Relaxed point defects in KTlSe2 (I4/mcm)

Each is one defect in a periodic cell, named by the atoms that it adds and removes. Nearby atoms may have rearranged, and its site needn't be the most stable one. Unless it was free, the lattice is the bulk crystal's, which may come from another functional.

As in place of one Se atom (AsK12Se23Tl12, charge -1), loosely relaxed in r2SCAN:
48
Lattice="8.1445 -8.1445 0 4.0723 -4.0723 10.7026 -4.0723 -12.2168 3.5675" pbc="T T T"
Tl 4.178 -8.07 1.74
Tl -0.096 -4.043 1.752
K 3.723 -4.036 1.87
Se 2.859 -9.606 3.54
Se 5.542 -6.615 3.516
Se 1.309 -5.587 3.476
Se 6.641 -10.831 3.572
Se -1.401 -10.599 3.675
Se 1.626 -13.813 3.771
Se 2.275 -17.476 4.054
Tl 5.883 -15.753 4.825
As 3.039 -15.459 5.018
K 4.085 -20.164 5.314
Tl 8.146 -12.242 5.332
Tl -0.046 -12.148 5.364
K 4.059 -12.082 5.411
K 0.717 -8.344 5.431
Tl 4.325 -8.044 5.374
K 3.937 -4.147 5.356
Se 5.522 -17.665 6.937
Se 6.704 -13.695 7.07
Se -1.54 -13.604 7.085
Se 9.564 -10.777 7.098
Se 1.471 -10.882 7.213
Se 5.579 -9.636 7.162
Se 2.753 -6.731 7.224
Se 2.313 -14.937 7.25
Tl 4.109 -16.433 8.774
K 8.035 -16.408 8.817
K 4.157 -20.277 8.881
K 3.99 -12.281 8.899
Tl 8.049 -12.188 8.883
Tl 4.13 -8.239 8.947
Tl -0.096 -12.275 9
Se 5.554 -14.761 10.304
Se 2.536 -17.812 10.443
Se 1.45 -13.837 10.458
Se 9.648 -13.534 10.596
Se 6.675 -18.908 10.695
Se 6.654 -10.787 10.728
Se 2.591 -9.618 10.705
Se 5.466 -6.688 10.712
K 8.014 -16.123 12.278
Tl 4.242 -16.392 12.355
K 0.162 -16.272 12.409
K 4.213 -12.453 12.39
K 4.112 -20.303 12.465
Tl 8.474 -20.211 12.591

As in place of one Se atom (AsK12Se23Tl12, charge +1), loosely relaxed in r2SCAN:
48
Lattice="8.1445 -8.1445 0 4.0723 -4.0723 10.7026 -4.0723 -12.2168 3.5675" pbc="T T T"
Tl 4.179 -8.072 1.782
K 3.781 -4.076 1.832
Tl -0.096 -4.027 1.75
Se 1.302 -13.529 3.492
Se 2.777 -9.576 3.52
Se 1.292 -5.58 3.493
Se 6.633 -10.858 3.612
Se -1.407 -10.687 3.559
Se 5.557 -6.636 3.59
Se 2.402 -17.472 3.811
As 2.984 -15.329 4.412
Tl 8.173 -12.231 5.329
K 3.994 -4.129 5.279
K 4.071 -20.231 5.37
Tl -0.09 -12.159 5.43
K 4.018 -12.057 5.385
K 0.511 -8.283 5.367
K 8.188 -8.202 5.383
Tl 4.189 -8.095 5.36
Tl 5.441 -15.76 5.629
Se 2.59 -14.955 6.868
Se -1.519 -13.648 7.111
Se 9.598 -10.782 7.074
Se 5.548 -9.598 7.127
Se 6.738 -13.637 7.155
Se 1.451 -10.847 7.165
Se 2.712 -6.724 7.183
Se 5.73 -17.933 7.302
Tl 4.066 -16.508 8.782
K 8.198 -16.389 8.941
K 4.072 -12.241 8.861
Tl 8.194 -12.132 8.925
Tl 4.117 -8.199 8.934
Tl -0.031 -12.298 9.011
Se 1.612 -13.924 10.277
Se 5.464 -14.918 10.519
Se 2.565 -17.769 10.614
Se 9.66 -13.546 10.662
Se 6.727 -10.782 10.719
Se 2.626 -9.63 10.701
Se 5.453 -6.673 10.71
Se 6.782 -19.028 10.795
Tl 3.892 -16.155 12.298
K 4.096 -20.31 12.45
K 0.016 -16.211 12.397
K 8.044 -16.21 12.367
K 4.248 -12.321 12.36
Tl 8.855 -20.21 12.498

As in place of one Se atom (AsK12Se23Tl12, charge +3), loosely relaxed in r2SCAN:
48
Lattice="8.1445 -8.1445 0 4.0723 -4.0723 10.7026 -4.0723 -12.2168 3.5675" pbc="T T T"
Tl -0.103 -4.069 1.707
Tl 4.167 -8.15 1.797
K 3.752 -4.089 1.874
Se 6.647 -10.815 3.53
Se 2.802 -9.621 3.501
Se 5.592 -6.641 3.507
Se 1.278 -5.595 3.483
Se 1.533 -13.628 3.589
Se -1.326 -10.814 3.587
Se 2.488 -17.76 3.664
Tl 3.122 -15.474 5.06
Tl 8.036 -12.304 5.244
K 4.127 -20.309 5.324
As 5.801 -15.595 5.331
K 0.62 -8.346 5.314
K 8.123 -8.152 5.34
Tl 4.24 -8.125 5.319
K 3.936 -4.227 5.346
Tl 0.067 -12.249 5.397
K 4.008 -11.972 5.39
Se 6.429 -13.817 6.832
Se 5.632 -17.35 6.902
Se 9.551 -10.795 6.964
Se -1.506 -13.564 7.141
Se 5.607 -9.603 7.107
Se 2.76 -6.757 7.139
Se 1.477 -10.798 7.198
Se 2.259 -14.727 7.48
Tl 4.007 -16.199 8.831
K 8.211 -16.179 8.851
K 4.103 -12.19 8.929
Tl -0.04 -12.149 8.894
Tl 4.135 -8.238 8.906
K 4.242 -4.294 8.88
Tl 8.531 -11.721 9.146
Se 2.716 -17.757 10.622
Se 5.54 -14.859 10.63
Se 1.353 -13.794 10.586
Se 9.649 -13.582 10.61
Se 2.594 -9.62 10.639
Se 5.489 -6.729 10.71
Se 6.71 -18.963 10.792
Se 6.701 -10.79 10.762
Tl 7.677 -20.979 12.188
Tl 4.033 -16.201 12.372
K 8.126 -16.247 12.378
K 4.04 -12.283 12.448
K 3.951 -20.211 12.522

As in place of one Se atom (AsK12Se23Tl12, atomic moments summing to 0.6 μB), loosely relaxed in r2SCAN:
48
Lattice="8.1445 -8.1445 0 4.0723 -4.0723 10.7026 -4.0723 -12.2168 3.5675" pbc="T T T"
Tl 4.167 -8.077 1.749
Tl -0.101 -4.058 1.757
K 3.702 -4.061 1.876
Se 2.83 -9.597 3.531
Se 5.544 -6.621 3.537
Se 1.29 -5.591 3.511
Se 6.641 -10.836 3.586
Se -1.348 -10.706 3.649
Se 1.545 -13.719 3.714
Se 2.282 -17.453 4.047
Tl 5.886 -15.619 4.773
As 3.005 -15.408 4.913
K 4.074 -20.219 5.333
Tl 8.154 -12.216 5.339
K 3.951 -4.145 5.346
Tl -0.018 -12.196 5.449
K 4.053 -12.049 5.423
Tl 4.29 -8.074 5.365
K 0.679 -8.373 5.472
Se 5.591 -17.645 6.825
Se 6.704 -13.678 7.081
Se -1.535 -13.628 7.129
Se 9.571 -10.774 7.102
Se 2.334 -14.906 7.187
Se 5.585 -9.622 7.155
Se 2.76 -6.732 7.214
Se 1.481 -10.891 7.255
Tl 4.137 -16.442 8.654
K 8.064 -16.413 8.844
K 4.165 -20.305 8.891
K 4.024 -12.3 8.911
Tl 8.076 -12.174 8.888
Tl 4.129 -8.241 8.946
Tl -0.08 -12.294 9.037
Se 5.521 -14.859 10.405
Se 2.62 -17.779 10.47
Se 1.488 -13.873 10.459
Se 9.639 -13.537 10.609
Se 6.679 -18.927 10.706
Se 6.663 -10.797 10.726
Se 2.595 -9.632 10.706
Se 5.458 -6.695 10.72
Tl 4.071 -16.278 12.301
K 8.05 -16.153 12.314
K 0.09 -16.279 12.414
K 4.204 -12.38 12.408
K 4.108 -20.317 12.474
Tl 8.513 -20.217 12.558

As in place of one Se atom (AsK12Se23Tl12, charge +2, atomic moments summing to 0.6 μB), relaxed in r2SCAN:
48
Lattice="8.1445 -8.1445 0 4.0723 -4.0723 10.7026 -4.0723 -12.2168 3.5675" pbc="T T T"
Tl -0.079 -4.04 1.74
Tl 4.171 -8.071 1.773
K 3.766 -4.114 1.843
Se 1.362 -13.52 3.463
Se 2.786 -9.575 3.513
Se 1.301 -5.578 3.497
Se 6.662 -10.843 3.593
Se -1.433 -10.673 3.597
Se 5.574 -6.637 3.571
Se 2.427 -17.435 3.877
As 2.983 -15.27 4.528
Tl 8.172 -12.234 5.321
Tl 4.219 -8.108 5.347
K 3.998 -4.135 5.302
K 4.098 -20.285 5.391
Tl -0.044 -12.169 5.382
K 4.094 -12.026 5.378
K 0.576 -8.254 5.365
K 8.123 -8.272 5.358
Tl 5.493 -15.933 5.623
Se 2.612 -14.96 6.939
Se -1.462 -13.67 7.081
Se 6.73 -13.665 7.12
Se 1.499 -10.853 7.127
Se 9.598 -10.791 7.088
Se 5.565 -9.603 7.133
Se 2.755 -6.724 7.172
Se 5.802 -17.981 7.48
Tl 4.084 -16.517 8.835
K 8.294 -16.255 8.91
Tl 0.034 -12.308 8.89
K 4.084 -12.236 8.88
Tl 8.177 -12.149 8.913
Tl 4.134 -8.208 8.935
K 4.062 -4.095 8.871
Se 6.718 -18.893 10.522
Se 5.437 -14.884 10.547
Se 1.515 -13.843 10.469
Se 2.553 -17.756 10.64
Se 9.653 -13.547 10.653
Se 6.722 -10.791 10.705
Se 2.62 -9.622 10.694
Se 5.481 -6.686 10.709
K 8.08 -16.154 12.348
Tl 3.852 -16.116 12.313
Tl 8.375 -20.288 12.355
K 4.196 -12.267 12.381
K 4.056 -20.317 12.453
